Relaxed surfaces of Zr4In2N (I41/amd)

Miller indices refer to the conventional cell with roughly a = 4.4 Å, c = 27.8 Å. A slab's termination, or an adsorbate's site, needn't be the most stable one. Unless it was free, the lattice is the bulk crystal's, which may come from another functional.

A (001) slab with N added as an adsorbate (In8N5Zr16), relaxed in RPBE with the first 18 atoms held:
29
Lattice="4.4602 4.4602 0 -4.4602 4.4602 0 0 0 26.764" pbc="T T F"
In -2.23 5.575 6.266
In 2.23 5.575 6.266
Zr 0 3.345 6.354
Zr 0 7.805 6.354
Zr 0 1.115 8.586
Zr -2.23 3.345 8.63
N 0 3.345 8.603
Zr 2.23 3.345 8.63
Zr 0 5.575 8.586
N 0 7.805 8.603
Zr 0 3.345 10.926
In -2.23 5.575 10.892
In 2.23 5.575 10.892
Zr 0 7.805 10.926
Zr -2.23 3.345 13.338
Zr 2.23 3.345 13.338
In 0 1.115 13.372
In 0 5.575 13.372
Zr 0.003 3.365 15.589
Zr -2.249 5.575 15.634
Zr 0.003 7.785 15.589
N -2.227 3.337 15.684
N 2.233 3.352 15.684
Zr 2.253 5.575 15.771
Zr -2.225 3.217 17.916
Zr 2.235 3.471 17.916
In -0.214 5.575 18.036
N 2.248 5.574 18.019
In 0.227 1.114 18.05
